Relaxed crystal structures

Hf2GeO6 (P42/mnm), relaxed in PBE:
{"group": "P4_2/mnm", "cell": {"a": 4.748, "c": 9.414}, "sites": [["Ge", "2a", 0, 0, 0], ["Hf", "4e", 0, 0, 0.3339], ["O", "4f", 0.2922, 0.2922, 0], ["O", "8j", 0.3119, 0.3119, 0.3451]]}

Hf2GeO6 (C2), relaxed in PBE:
{"group": "C2", "cell": {"a": 10.401, "b": 4.024, "c": 5.804, "beta": 110.01}, "sites": [["Ge", "2a", 0, 0.24, 0], ["Hf", "4c", 0.3213, -0.023, 0.3552], ["O", "4c", 0.1537, 1.0186, 0.0529], ["O", "4c", 0.5043, -0.0341, 0.2717], ["O", "4c", 0.1949, -0.022, 0.5751]]}

GeTa2O7 (C2), relaxed in PBE:
{"group": "C2", "cell": {"a": 9.554, "b": 3.894, "c": 7.167, "beta": 102.5}, "sites": [["Ge", "2a", 0, 0.25, 0], ["Ta", "4c", 0.309, 0.002, 0.3408], ["O", "4c", 0.2153, 0.0118, 0.5994], ["O", "4c", 0.1137, 1.0222, 0.182], ["O", "4c", 0.3841, -0.0167, 0.1177], ["O", "2b", 0, 0.5261, 0.5]]}
